Relaxed structures from a DFT study of an adlayer of CH on Ir(211)

They can include metastable forms and reference structures, such as a clean host or a free molecule. Learned potentials proposed many of the starting structures, and made any amorphous part.

A slab (CHIr72), relaxed in rev-vdW-DF2 with the first 36 atoms held:
74
Lattice="10.5678 0 0 -2.1136 10.3543 0 0 0 25" pbc="T T F"
Ir 9.511 0.863 6
Ir 7.397 2.589 6
Ir 5.284 4.314 6
Ir 3.17 6.04 6
Ir 1.057 7.766 6
Ir -1.057 9.492 6
Ir 3.523 0 6.788
Ir 1.409 1.726 6.788
Ir -0.705 3.451 6.788
Ir 7.75 5.177 6.788
Ir 5.636 6.903 6.788
Ir 3.523 8.629 6.788
Ir 5.988 0.863 7.575
Ir 3.875 2.589 7.575
Ir 1.761 4.314 7.575
Ir -0.352 6.04 7.575
Ir 8.102 7.766 7.575
Ir 5.988 9.492 7.575
Ir 0 0 8.363
Ir 8.454 1.726 8.363
Ir 6.341 3.451 8.363
Ir 4.227 5.177 8.363
Ir 2.114 6.903 8.363
Ir 0 8.629 8.363
Ir 2.466 0.863 9.151
Ir 0.352 2.589 9.151
Ir 8.806 4.314 9.151
Ir 6.693 6.04 9.151
Ir 4.579 7.766 9.151
Ir 2.466 9.492 9.151
Ir 7.045 0 9.938
Ir 4.932 1.726 9.938
Ir 2.818 3.451 9.938
Ir 0.705 5.177 9.938
Ir -1.409 6.903 9.938
Ir 7.045 8.629 9.938
Ir 9.496 0.843 10.721
Ir 7.384 2.572 10.719
Ir 5.267 4.295 10.721
Ir 3.153 6.025 10.718
Ir 1.047 7.754 10.718
Ir -1.068 9.472 10.718
Ir 1.388 1.698 11.447
Ir 5.614 6.876 11.447
Ir 9.845 3.434 11.469
Ir 7.736 5.155 11.469
Ir 3.503 8.606 11.456
Ir 1.391 10.331 11.456
Ir 1.747 4.317 12.248
Ir -0.338 6.057 12.246
Ir 8.107 7.752 12.248
Ir 5.991 0.865 12.255
Ir 3.881 2.594 12.255
Ir 5.993 9.498 12.255
Ir 4.218 5.175 13.137
Ir 2.107 6.905 13.148
Ir 0.004 8.622 13.148
Ir 8.454 10.345 13.137
Ir 8.457 1.728 13.16
Ir 6.342 3.455 13.16
Ir 2.46 0.855 13.78
Ir 0.362 2.527 13.765
Ir 8.753 4.248 13.845
Ir 6.631 6.037 13.765
Ir 4.573 7.758 13.78
Ir 2.46 9.485 13.783
Ir 4.874 1.658 14.499
Ir 2.753 3.387 14.498
Ir 6.995 8.552 14.498
Ir 4.877 10.284 14.499
Ir 0.725 5.099 14.562
Ir 9.078 6.907 14.562
C -1.045 5.192 15.486
H 9.29 4.907 16.524

A slab (CHIr72), relaxed in rev-vdW-DF2 with the first 36 atoms held:
74
Lattice="10.5678 0 0 -2.1136 10.3543 0 0 0 25" pbc="T T F"
Ir 9.511 0.863 6
Ir 7.397 2.589 6
Ir 5.284 4.314 6
Ir 3.17 6.04 6
Ir 1.057 7.766 6
Ir -1.057 9.492 6
Ir 3.523 0 6.788
Ir 1.409 1.726 6.788
Ir -0.705 3.451 6.788
Ir 7.75 5.177 6.788
Ir 5.636 6.903 6.788
Ir 3.523 8.629 6.788
Ir 5.988 0.863 7.575
Ir 3.875 2.589 7.575
Ir 1.761 4.314 7.575
Ir -0.352 6.04 7.575
Ir 8.102 7.766 7.575
Ir 5.988 9.492 7.575
Ir 0 0 8.363
Ir 8.454 1.726 8.363
Ir 6.341 3.451 8.363
Ir 4.227 5.177 8.363
Ir 2.114 6.903 8.363
Ir 0 8.629 8.363
Ir 2.466 0.863 9.151
Ir 0.352 2.589 9.151
Ir 8.806 4.314 9.151
Ir 6.693 6.04 9.151
Ir 4.579 7.766 9.151
Ir 2.466 9.492 9.151
Ir 7.045 0 9.938
Ir 4.932 1.726 9.938
Ir 2.818 3.451 9.938
Ir 0.705 5.177 9.938
Ir -1.409 6.903 9.938
Ir 7.045 8.629 9.938
Ir 9.499 0.845 10.713
Ir 7.384 2.572 10.712
Ir 5.269 4.299 10.714
Ir 3.155 6.022 10.718
Ir 1.038 7.742 10.717
Ir -1.071 9.472 10.718
Ir 1.394 1.7 11.451
Ir 9.834 3.414 11.465
Ir 7.719 5.141 11.465
Ir 5.614 6.883 11.451
Ir 3.499 8.599 11.461
Ir 1.385 10.325 11.461
Ir 5.978 0.85 12.211
Ir 3.881 2.59 12.255
Ir 1.771 4.318 12.255
Ir -0.347 6.047 12.254
Ir 8.103 7.776 12.255
Ir 5.988 9.498 12.255
Ir 10.547 0.009 13.135
Ir 4.24 5.159 13.135
Ir 2.122 6.905 13.148
Ir 0.001 8.637 13.147
Ir 8.457 1.754 13.219
Ir 6.367 3.459 13.218
Ir 2.431 0.839 13.774
Ir 0.367 2.576 13.786
Ir 8.845 4.362 13.788
Ir 6.677 6.052 13.786
Ir 4.562 7.727 13.774
Ir 2.451 9.473 13.78
Ir 4.891 1.665 14.506
Ir 2.768 3.364 14.496
Ir 0.678 5.119 14.501
Ir 9.106 6.866 14.501
Ir 6.969 8.563 14.497
Ir 4.881 10.304 14.507
C 6.969 2.06 14.766
H 7.32 2.493 15.715

A slab (CHIr72), relaxed in rev-vdW-DF2 with the first 36 atoms held:
74
Lattice="10.5678 0 0 -2.1136 10.3543 0 0 0 25" pbc="T T F"
Ir 9.511 0.863 6
Ir 7.397 2.589 6
Ir 5.284 4.314 6
Ir 3.17 6.04 6
Ir 1.057 7.766 6
Ir -1.057 9.492 6
Ir 3.523 0 6.788
Ir 1.409 1.726 6.788
Ir -0.705 3.451 6.788
Ir 7.75 5.177 6.788
Ir 5.636 6.903 6.788
Ir 3.523 8.629 6.788
Ir 5.988 0.863 7.575
Ir 3.875 2.589 7.575
Ir 1.761 4.314 7.575
Ir -0.352 6.04 7.575
Ir 8.102 7.766 7.575
Ir 5.988 9.492 7.575
Ir 0 0 8.363
Ir 8.454 1.726 8.363
Ir 6.341 3.451 8.363
Ir 4.227 5.177 8.363
Ir 2.114 6.903 8.363
Ir 0 8.629 8.363
Ir 2.466 0.863 9.151
Ir 0.352 2.589 9.151
Ir 8.806 4.314 9.151
Ir 6.693 6.04 9.151
Ir 4.579 7.766 9.151
Ir 2.466 9.492 9.151
Ir 7.045 0 9.938
Ir 4.932 1.726 9.938
Ir 2.818 3.451 9.938
Ir 0.705 5.177 9.938
Ir -1.409 6.903 9.938
Ir 7.045 8.629 9.938
Ir 9.499 0.842 10.711
Ir 7.386 2.573 10.721
Ir 5.271 4.3 10.721
Ir 3.152 6.024 10.711
Ir 1.048 7.754 10.712
Ir -1.067 9.48 10.712
Ir 1.388 1.701 11.457
Ir 9.831 3.425 11.46
Ir 7.736 5.16 11.451
Ir 5.616 6.866 11.46
Ir 3.503 8.603 11.457
Ir 1.386 10.327 11.452
Ir 1.767 4.319 12.248
Ir -0.356 6.052 12.247
Ir 8.114 7.764 12.247
Ir 5.992 9.498 12.248
Ir 5.99 0.875 12.262
Ir 3.887 2.593 12.262
Ir 8.471 1.689 13.118
Ir 4.188 5.187 13.118
Ir 6.315 3.42 13.179
Ir 2.108 6.903 13.156
Ir -0.003 8.625 13.156
Ir -2.112 10.349 13.156
Ir 2.446 0.842 13.775
Ir 0.338 2.575 13.783
Ir 4.569 7.749 13.783
Ir 2.45 9.468 13.775
Ir 8.851 4.29 13.883
Ir 6.66 6.079 13.883
Ir 4.843 1.617 14.519
Ir 2.757 3.369 14.5
Ir 0.671 5.112 14.497
Ir 9.148 6.89 14.51
Ir 6.988 8.583 14.497
Ir 4.863 10.278 14.5
C 7.068 4.343 14.814
H 6.875 4.106 15.869

A slab (CHIr72), relaxed in rev-vdW-DF2 with the first 36 atoms held:
74
Lattice="10.5678 0 0 -2.1136 10.3543 0 0 0 25" pbc="T T F"
Ir 9.511 0.863 6
Ir 7.397 2.589 6
Ir 5.284 4.314 6
Ir 3.17 6.04 6
Ir 1.057 7.766 6
Ir -1.057 9.492 6
Ir 3.523 0 6.788
Ir 1.409 1.726 6.788
Ir -0.705 3.451 6.788
Ir 7.75 5.177 6.788
Ir 5.636 6.903 6.788
Ir 3.523 8.629 6.788
Ir 5.988 0.863 7.575
Ir 3.875 2.589 7.575
Ir 1.761 4.314 7.575
Ir -0.352 6.04 7.575
Ir 8.102 7.766 7.575
Ir 5.988 9.492 7.575
Ir 0 0 8.363
Ir 8.454 1.726 8.363
Ir 6.341 3.451 8.363
Ir 4.227 5.177 8.363
Ir 2.114 6.903 8.363
Ir 0 8.629 8.363
Ir 2.466 0.863 9.151
Ir 0.352 2.589 9.151
Ir 8.806 4.314 9.151
Ir 6.693 6.04 9.151
Ir 4.579 7.766 9.151
Ir 2.466 9.492 9.151
Ir 7.045 0 9.938
Ir 4.932 1.726 9.938
Ir 2.818 3.451 9.938
Ir 0.705 5.177 9.938
Ir -1.409 6.903 9.938
Ir 7.045 8.629 9.938
Ir 9.496 0.848 10.716
Ir 7.382 2.569 10.717
Ir 5.268 4.295 10.72
Ir 3.154 6.021 10.717
Ir 1.045 7.748 10.716
Ir -1.073 9.472 10.725
Ir 1.384 1.701 11.462
Ir 9.841 3.43 11.458
Ir 7.731 5.154 11.459
Ir 5.617 6.88 11.459
Ir 3.506 8.602 11.458
Ir 1.39 10.325 11.462
Ir -0.346 6.05 12.246
Ir 5.997 9.5 12.246
Ir 6 0.865 12.26
Ir 3.879 2.594 12.258
Ir 1.761 4.326 12.26
Ir 8.105 7.77 12.26
Ir 10.562 0.003 13.131
Ir 8.456 1.725 13.138
Ir 2.113 6.904 13.138
Ir 0.004 8.624 13.131
Ir 6.345 3.45 13.152
Ir 4.225 5.181 13.151
Ir 2.463 0.859 13.783
Ir 0.345 2.582 13.782
Ir 8.796 4.308 13.777
Ir 6.658 5.997 13.76
Ir 4.575 7.754 13.777
Ir 2.461 9.483 13.782
Ir 4.88 1.652 14.5
Ir 2.756 3.386 14.5
Ir 0.631 5.119 14.498
Ir 4.89 10.271 14.498
Ir 9.115 6.85 14.608
Ir 7.002 8.575 14.608
C 8.16 7.837 15.941
H 8.219 7.909 17.036

A slab (C4H4Ir72), relaxed in rev-vdW-DF2 with the first 36 atoms held:
80
Lattice="10.5678 0 0 -2.1136 10.3543 0 0 0 25" pbc="T T F"
Ir 9.511 0.863 6
Ir 7.397 2.589 6
Ir 5.284 4.314 6
Ir 3.17 6.04 6
Ir 1.057 7.766 6
Ir -1.057 9.492 6
Ir 3.523 0 6.788
Ir 1.409 1.726 6.788
Ir -0.705 3.451 6.788
Ir 7.75 5.177 6.788
Ir 5.636 6.903 6.788
Ir 3.523 8.629 6.788
Ir 5.988 0.863 7.575
Ir 3.875 2.589 7.575
Ir 1.761 4.314 7.575
Ir -0.352 6.04 7.575
Ir 8.102 7.766 7.575
Ir 5.988 9.492 7.575
Ir 0 0 8.363
Ir 8.454 1.726 8.363
Ir 6.341 3.451 8.363
Ir 4.227 5.177 8.363
Ir 2.114 6.903 8.363
Ir 0 8.629 8.363
Ir 2.466 0.863 9.151
Ir 0.352 2.589 9.151
Ir 8.806 4.314 9.151
Ir 6.693 6.04 9.151
Ir 4.579 7.766 9.151
Ir 2.466 9.492 9.151
Ir 7.045 0 9.938
Ir 4.932 1.726 9.938
Ir 2.818 3.451 9.938
Ir 0.705 5.177 9.938
Ir -1.409 6.903 9.938
Ir 7.045 8.629 9.938
Ir 9.504 0.847 10.713
Ir 7.385 2.573 10.708
Ir 5.27 4.304 10.713
Ir 3.159 6.024 10.716
Ir 1.04 7.745 10.718
Ir -1.07 9.477 10.716
Ir 1.406 1.71 11.464
Ir 9.838 3.423 11.472
Ir 7.727 5.147 11.472
Ir 5.621 6.897 11.464
Ir 3.508 8.611 11.471
Ir 1.395 10.337 11.471
Ir 5.963 0.832 12.223
Ir 3.889 2.603 12.248
Ir 1.746 4.292 12.246
Ir -0.34 6.055 12.245
Ir 8.084 7.746 12.246
Ir 6 9.508 12.248
Ir 10.546 0.014 13.133
Ir 4.245 5.158 13.133
Ir 2.116 6.907 13.135
Ir 0.003 8.632 13.135
Ir 8.456 1.756 13.186
Ir 6.37 3.459 13.185
Ir 2.389 0.787 13.846
Ir 0.343 2.56 13.766
Ir 6.667 6.026 13.765
Ir 4.52 7.675 13.846
Ir 2.44 9.46 13.771
Ir 8.829 4.341 13.86
Ir 4.938 1.683 14.58
Ir 2.756 3.457 14.557
Ir 0.766 5.131 14.57
Ir 9.101 6.954 14.57
Ir 7.063 8.569 14.557
Ir 4.889 10.352 14.58
C 6.987 2.085 14.774
C 3.153 1.728 15.489
C -0.981 5.27 15.533
C 5.29 8.612 15.489
H 7.358 2.54 15.702
H 2.908 1.444 16.523
H 5.06 8.315 16.523
H 9.357 4.988 16.572

A slab (C4H4Ir72), relaxed in rev-vdW-DF2 with the first 36 atoms held:
80
Lattice="10.5678 0 0 -2.1136 10.3543 0 0 0 25" pbc="T T F"
Ir 9.511 0.863 6
Ir 7.397 2.589 6
Ir 5.284 4.314 6
Ir 3.17 6.04 6
Ir 1.057 7.766 6
Ir -1.057 9.492 6
Ir 3.523 0 6.788
Ir 1.409 1.726 6.788
Ir -0.705 3.451 6.788
Ir 7.75 5.177 6.788
Ir 5.636 6.903 6.788
Ir 3.523 8.629 6.788
Ir 5.988 0.863 7.575
Ir 3.875 2.589 7.575
Ir 1.761 4.314 7.575
Ir -0.352 6.04 7.575
Ir 8.102 7.766 7.575
Ir 5.988 9.492 7.575
Ir 0 0 8.363
Ir 8.454 1.726 8.363
Ir 6.341 3.451 8.363
Ir 4.227 5.177 8.363
Ir 2.114 6.903 8.363
Ir 0 8.629 8.363
Ir 2.466 0.863 9.151
Ir 0.352 2.589 9.151
Ir 8.806 4.314 9.151
Ir 6.693 6.04 9.151
Ir 4.579 7.766 9.151
Ir 2.466 9.492 9.151
Ir 7.045 0 9.938
Ir 4.932 1.726 9.938
Ir 2.818 3.451 9.938
Ir 0.705 5.177 9.938
Ir -1.409 6.903 9.938
Ir 7.045 8.629 9.938
Ir 9.508 0.851 10.712
Ir 7.378 2.566 10.709
Ir 5.265 4.3 10.714
Ir 3.167 6.028 10.712
Ir 1.038 7.743 10.709
Ir -1.076 9.478 10.713
Ir 1.397 1.72 11.467
Ir 9.846 3.421 11.489
Ir 7.717 5.139 11.458
Ir 5.625 6.897 11.467
Ir 3.505 8.598 11.489
Ir 1.376 10.317 11.458
Ir 5.98 0.839 12.213
Ir 1.778 4.33 12.249
Ir -0.361 6.016 12.213
Ir 6.005 9.507 12.249
Ir 3.863 2.587 12.251
Ir 8.09 7.764 12.251
Ir 10.557 0 13.134
Ir 4.216 5.177 13.134
Ir 8.464 1.752 13.191
Ir 6.367 3.462 13.183
Ir 2.124 6.929 13.19
Ir 0.026 8.639 13.184
Ir 2.454 0.824 13.769
Ir 8.798 4.374 13.782
Ir 6.681 6.001 13.769
Ir 2.457 9.551 13.781
Ir 0.325 2.514 13.868
Ir 4.552 7.691 13.868
Ir 4.901 1.719 14.517
Ir 9.128 6.896 14.518
Ir 6.999 0.01 14.587
Ir 2.838 3.369 14.567
Ir 0.659 5.188 14.587
Ir 7.065 8.545 14.566
C 6.969 2.108 14.762
C 0.628 7.285 14.762
C 1.077 3.459 15.51
C 5.305 8.638 15.51
H 7.339 2.563 15.692
H 0.997 7.74 15.693
H 0.867 3.178 16.552
H 5.094 8.356 16.552

A slab (C4H4Ir72), relaxed in rev-vdW-DF2 with the first 36 atoms held:
80
Lattice="10.5678 0 0 -2.1136 10.3543 0 0 0 25" pbc="T T F"
Ir 9.511 0.863 6
Ir 7.397 2.589 6
Ir 5.284 4.314 6
Ir 3.17 6.04 6
Ir 1.057 7.766 6
Ir -1.057 9.492 6
Ir 3.523 0 6.788
Ir 1.409 1.726 6.788
Ir -0.705 3.451 6.788
Ir 7.75 5.177 6.788
Ir 5.636 6.903 6.788
Ir 3.523 8.629 6.788
Ir 5.988 0.863 7.575
Ir 3.875 2.589 7.575
Ir 1.761 4.314 7.575
Ir -0.352 6.04 7.575
Ir 8.102 7.766 7.575
Ir 5.988 9.492 7.575
Ir 0 0 8.363
Ir 8.454 1.726 8.363
Ir 6.341 3.451 8.363
Ir 4.227 5.177 8.363
Ir 2.114 6.903 8.363
Ir 0 8.629 8.363
Ir 2.466 0.863 9.151
Ir 0.352 2.589 9.151
Ir 8.806 4.314 9.151
Ir 6.693 6.04 9.151
Ir 4.579 7.766 9.151
Ir 2.466 9.492 9.151
Ir 7.045 0 9.938
Ir 4.932 1.726 9.938
Ir 2.818 3.451 9.938
Ir 0.705 5.177 9.938
Ir -1.409 6.903 9.938
Ir 7.045 8.629 9.938
Ir 9.498 0.852 10.718
Ir 7.388 2.575 10.718
Ir 5.27 4.298 10.721
Ir 3.157 6.029 10.719
Ir 1.048 7.752 10.719
Ir -1.071 9.476 10.721
Ir 1.392 1.711 11.459
Ir 9.862 3.452 11.481
Ir 7.737 5.16 11.458
Ir 5.619 6.889 11.459
Ir 3.521 8.629 11.481
Ir 1.397 10.337 11.458
Ir 6.001 0.869 12.252
Ir 3.856 2.569 12.252
Ir 1.761 4.33 12.251
Ir -0.34 6.046 12.252
Ir 8.083 7.746 12.252
Ir 5.988 9.507 12.251
Ir 10.559 0 13.129
Ir 8.455 1.731 13.149
Ir 6.34 3.447 13.129
Ir 4.219 5.177 13.129
Ir 2.115 6.909 13.15
Ir -0.001 8.624 13.129
Ir 2.433 0.826 13.754
Ir 6.66 6.003 13.754
Ir 0.318 2.502 13.851
Ir 8.725 4.269 13.85
Ir 4.545 7.679 13.851
Ir 2.385 9.446 13.85
Ir 4.862 1.749 14.564
Ir 2.852 3.387 14.563
Ir 0.678 5.146 14.595
Ir 9.089 6.926 14.564
Ir 7.079 8.564 14.563
Ir 4.905 10.323 14.595
C 5.216 0.038 15.514
C 1.105 3.393 15.514
C 9.443 5.215 15.514
C 5.332 8.57 15.514
H 0.851 3.059 16.53
H 9.165 4.9 16.53
H 5.078 8.236 16.53
H 2.824 10.077 16.53

A slab (C4H4Ir72), relaxed in rev-vdW-DF2 with the first 36 atoms held:
80
Lattice="10.5678 0 0 -2.1136 10.3543 0 0 0 25" pbc="T T F"
Ir 9.511 0.863 6
Ir 7.397 2.589 6
Ir 5.284 4.314 6
Ir 3.17 6.04 6
Ir 1.057 7.766 6
Ir -1.057 9.492 6
Ir 3.523 0 6.788
Ir 1.409 1.726 6.788
Ir -0.705 3.451 6.788
Ir 7.75 5.177 6.788
Ir 5.636 6.903 6.788
Ir 3.523 8.629 6.788
Ir 5.988 0.863 7.575
Ir 3.875 2.589 7.575
Ir 1.761 4.314 7.575
Ir -0.352 6.04 7.575
Ir 8.102 7.766 7.575
Ir 5.988 9.492 7.575
Ir 0 0 8.363
Ir 8.454 1.726 8.363
Ir 6.341 3.451 8.363
Ir 4.227 5.177 8.363
Ir 2.114 6.903 8.363
Ir 0 8.629 8.363
Ir 2.466 0.863 9.151
Ir 0.352 2.589 9.151
Ir 8.806 4.314 9.151
Ir 6.693 6.04 9.151
Ir 4.579 7.766 9.151
Ir 2.466 9.492 9.151
Ir 7.045 0 9.938
Ir 4.932 1.726 9.938
Ir 2.818 3.451 9.938
Ir 0.705 5.177 9.938
Ir -1.409 6.903 9.938
Ir 7.045 8.629 9.938
Ir 9.505 0.851 10.714
Ir 7.383 2.571 10.708
Ir 5.268 4.302 10.717
Ir 3.164 6.025 10.718
Ir 1.04 7.741 10.719
Ir -1.072 9.479 10.717
Ir 1.409 1.718 11.482
Ir 9.847 3.422 11.477
Ir 7.723 5.147 11.452
Ir 5.624 6.901 11.469
Ir 3.51 8.613 11.468
Ir 1.391 10.331 11.467
Ir 5.964 0.831 12.223
Ir 3.874 2.599 12.249
Ir 1.773 4.321 12.249
Ir -0.345 6.032 12.249
Ir 8.09 7.771 12.246
Ir 6 9.503 12.247
Ir 10.547 0.02 13.145
Ir 4.238 5.155 13.142
Ir 2.133 6.897 13.137
Ir 0.001 8.626 13.132
Ir 8.447 1.746 13.178
Ir 6.359 3.451 13.161
Ir 2.408 0.76 13.843
Ir 8.803 4.379 13.777
Ir 6.706 6.015 13.774
Ir 2.44 9.452 13.766
Ir 0.288 2.551 13.863
Ir 4.527 7.675 13.855
Ir 9.114 6.878 14.499
Ir 4.947 1.681 14.575
Ir 2.796 3.407 14.596
Ir 0.648 5.194 14.563
Ir 7.059 8.556 14.563
Ir 4.885 10.349 14.584
C 6.995 2.087 14.765
C 3.188 1.639 15.507
C 1 3.496 15.528
C 5.292 8.614 15.495
H 7.367 2.552 15.688
H 2.931 1.314 16.524
H 5.072 8.324 16.533
H 0.734 3.191 16.551

A slab (C6H6Ir72), relaxed in rev-vdW-DF2 with the first 36 atoms held:
84
Lattice="10.5678 0 0 -2.1136 10.3543 0 0 0 25" pbc="T T F"
Ir 9.511 0.863 6
Ir 7.397 2.589 6
Ir 5.284 4.314 6
Ir 3.17 6.04 6
Ir 1.057 7.766 6
Ir -1.057 9.492 6
Ir 3.523 0 6.788
Ir 1.409 1.726 6.788
Ir -0.705 3.451 6.788
Ir 7.75 5.177 6.788
Ir 5.636 6.903 6.788
Ir 3.523 8.629 6.788
Ir 5.988 0.863 7.575
Ir 3.875 2.589 7.575
Ir 1.761 4.314 7.575
Ir -0.352 6.04 7.575
Ir 8.102 7.766 7.575
Ir 5.988 9.492 7.575
Ir 0 0 8.363
Ir 8.454 1.726 8.363
Ir 6.341 3.451 8.363
Ir 4.227 5.177 8.363
Ir 2.114 6.903 8.363
Ir 0 8.629 8.363
Ir 2.466 0.863 9.151
Ir 0.352 2.589 9.151
Ir 8.806 4.314 9.151
Ir 6.693 6.04 9.151
Ir 4.579 7.766 9.151
Ir 2.466 9.492 9.151
Ir 7.045 0 9.938
Ir 4.932 1.726 9.938
Ir 2.818 3.451 9.938
Ir 0.705 5.177 9.938
Ir -1.409 6.903 9.938
Ir 7.045 8.629 9.938
Ir 9.507 0.846 10.717
Ir 7.38 2.567 10.708
Ir 5.268 4.307 10.717
Ir 3.166 6.023 10.717
Ir 1.039 7.744 10.708
Ir -1.073 9.484 10.717
Ir 1.409 1.726 11.482
Ir 9.845 3.425 11.473
Ir 7.727 5.154 11.473
Ir 5.636 6.903 11.482
Ir 3.504 8.602 11.473
Ir 1.386 10.331 11.473
Ir 5.967 0.837 12.222
Ir -0.374 6.014 12.222
Ir 3.875 2.601 12.25
Ir 1.773 4.317 12.25
Ir 8.102 7.778 12.25
Ir 6 9.494 12.25
Ir 4.221 5.17 13.136
Ir 8.448 10.347 13.136
Ir 8.456 1.746 13.156
Ir 6.36 3.457 13.156
Ir 2.115 6.923 13.157
Ir 0.019 8.634 13.156
Ir 8.823 4.335 13.769
Ir 2.483 9.512 13.769
Ir 2.419 0.787 13.861
Ir 0.287 2.528 13.861
Ir 6.646 5.964 13.861
Ir 4.514 7.705 13.861
Ir 7.019 0.015 14.585
Ir 4.952 1.703 14.586
Ir 2.789 3.416 14.599
Ir 0.678 5.192 14.586
Ir -1.389 6.88 14.586
Ir 7.016 8.593 14.599
C 7.005 2.109 14.758
C 0.665 7.286 14.757
C 3.2 1.662 15.528
C 0.988 3.467 15.527
C 7.427 6.839 15.528
C 5.215 8.645 15.527
H 7.39 2.58 15.673
H 1.05 7.757 15.673
H 2.939 1.343 16.547
H 0.728 3.149 16.547
H 7.167 6.52 16.547
H 4.954 8.327 16.547

A slab (C6H6Ir72), relaxed in rev-vdW-DF2 with the first 36 atoms held:
84
Lattice="10.5678 0 0 -2.1136 10.3543 0 0 0 25" pbc="T T F"
Ir 9.511 0.863 6
Ir 7.397 2.589 6
Ir 5.284 4.314 6
Ir 3.17 6.04 6
Ir 1.057 7.766 6
Ir -1.057 9.492 6
Ir 3.523 0 6.788
Ir 1.409 1.726 6.788
Ir -0.705 3.451 6.788
Ir 7.75 5.177 6.788
Ir 5.636 6.903 6.788
Ir 3.523 8.629 6.788
Ir 5.988 0.863 7.575
Ir 3.875 2.589 7.575
Ir 1.761 4.314 7.575
Ir -0.352 6.04 7.575
Ir 8.102 7.766 7.575
Ir 5.988 9.492 7.575
Ir 0 0 8.363
Ir 8.454 1.726 8.363
Ir 6.341 3.451 8.363
Ir 4.227 5.177 8.363
Ir 2.114 6.903 8.363
Ir 0 8.629 8.363
Ir 2.466 0.863 9.151
Ir 0.352 2.589 9.151
Ir 8.806 4.314 9.151
Ir 6.693 6.04 9.151
Ir 4.579 7.766 9.151
Ir 2.466 9.492 9.151
Ir 7.045 0 9.938
Ir 4.932 1.726 9.938
Ir 2.818 3.451 9.938
Ir 0.705 5.177 9.938
Ir -1.409 6.903 9.938
Ir 7.045 8.629 9.938
Ir 9.497 0.84 10.72
Ir 7.384 2.577 10.706
Ir 5.275 4.303 10.709
Ir 3.162 6.025 10.706
Ir 1.038 7.748 10.72
Ir -1.07 9.476 10.721
Ir 1.407 1.715 11.468
Ir 9.845 3.42 11.472
Ir 7.737 5.159 11.488
Ir 5.621 6.887 11.488
Ir 3.496 8.604 11.472
Ir 1.399 10.35 11.468
Ir 5.964 0.834 12.222
Ir 3.887 2.604 12.244
Ir 1.738 4.285 12.222
Ir -0.35 6.049 12.252
Ir 8.101 7.764 12.254
Ir 5.997 9.495 12.252
Ir 10.553 0.006 13.127
Ir 0.009 8.616 13.127
Ir 8.453 1.755 13.154
Ir 6.352 3.466 13.172
Ir 4.24 5.191 13.172
Ir 2.142 6.908 13.153
Ir 0.35 2.559 13.774
Ir 8.825 4.288 13.844
Ir 4.549 7.778 13.844
Ir 2.437 9.483 13.774
Ir 2.384 0.763 13.853
Ir 6.662 6.002 13.875
Ir 7.008 0.045 14.582
Ir 4.925 1.688 14.579
Ir 2.783 3.437 14.579
Ir 0.756 5.15 14.582
Ir -1.407 6.89 14.607
Ir 7.032 8.627 14.607
C 6.965 2.126 14.775
C 2.804 5.524 14.775
C 3.144 1.694 15.499
C -0.982 5.142 15.539
C 5.234 8.694 15.539
C 7.393 6.898 15.56
H 7.346 2.589 15.695
H 3.181 5.99 15.695
H 2.905 1.4 16.53
H 9.32 4.809 16.552
H 7.114 6.555 16.567
H 4.962 8.368 16.552

A slab (C6H6Ir72), relaxed in rev-vdW-DF2 with the first 36 atoms held:
84
Lattice="10.5678 0 0 -2.1136 10.3543 0 0 0 25" pbc="T T F"
Ir 9.511 0.863 6
Ir 7.397 2.589 6
Ir 5.284 4.314 6
Ir 3.17 6.04 6
Ir 1.057 7.766 6
Ir -1.057 9.492 6
Ir 3.523 0 6.788
Ir 1.409 1.726 6.788
Ir -0.705 3.451 6.788
Ir 7.75 5.177 6.788
Ir 5.636 6.903 6.788
Ir 3.523 8.629 6.788
Ir 5.988 0.863 7.575
Ir 3.875 2.589 7.575
Ir 1.761 4.314 7.575
Ir -0.352 6.04 7.575
Ir 8.102 7.766 7.575
Ir 5.988 9.492 7.575
Ir 0 0 8.363
Ir 8.454 1.726 8.363
Ir 6.341 3.451 8.363
Ir 4.227 5.177 8.363
Ir 2.114 6.903 8.363
Ir 0 8.629 8.363
Ir 2.466 0.863 9.151
Ir 0.352 2.589 9.151
Ir 8.806 4.314 9.151
Ir 6.693 6.04 9.151
Ir 4.579 7.766 9.151
Ir 2.466 9.492 9.151
Ir 7.045 0 9.938
Ir 4.932 1.726 9.938
Ir 2.818 3.451 9.938
Ir 0.705 5.177 9.938
Ir -1.409 6.903 9.938
Ir 7.045 8.629 9.938
Ir 9.494 0.842 10.711
Ir 7.385 2.574 10.704
Ir 5.267 4.294 10.711
Ir 3.158 6.025 10.704
Ir 1.04 7.745 10.711
Ir -1.069 9.476 10.704
Ir 1.388 1.702 11.478
Ir 9.843 3.426 11.478
Ir 7.729 5.153 11.478
Ir 5.617 6.878 11.478
Ir 3.501 8.604 11.478
Ir 1.389 10.329 11.478
Ir 5.965 0.834 12.219
Ir 3.885 2.601 12.249
Ir 1.738 4.286 12.219
Ir -0.343 6.052 12.249
Ir 8.079 7.737 12.219
Ir 5.998 9.503 12.249
Ir 0.015 0.012 13.157
Ir 8.462 1.743 13.158
Ir 6.356 3.463 13.159
Ir 4.235 5.195 13.158
Ir 2.13 6.913 13.16
Ir 0.007 8.646 13.161
Ir 0.348 2.583 13.783
Ir 6.689 6.035 13.783
Ir 2.461 9.486 13.783
Ir 2.449 0.843 13.852
Ir 8.789 4.293 13.852
Ir 4.564 7.745 13.852
Ir 7.016 0.02 14.586
Ir 4.957 1.701 14.586
Ir 2.788 3.472 14.586
Ir 0.73 5.151 14.586
Ir 9.129 6.922 14.587
Ir 7.072 8.604 14.587
C 7.002 2.105 14.777
C 2.775 5.558 14.776
C -1.45 9.006 14.777
C 3.188 1.748 15.524
C -1.039 5.198 15.525
C 5.303 8.651 15.524
H 7.383 2.571 15.695
H 3.155 6.023 15.695
H -1.07 9.473 15.695
H 2.946 1.452 16.554
H 9.286 4.901 16.555
H 5.061 8.355 16.554
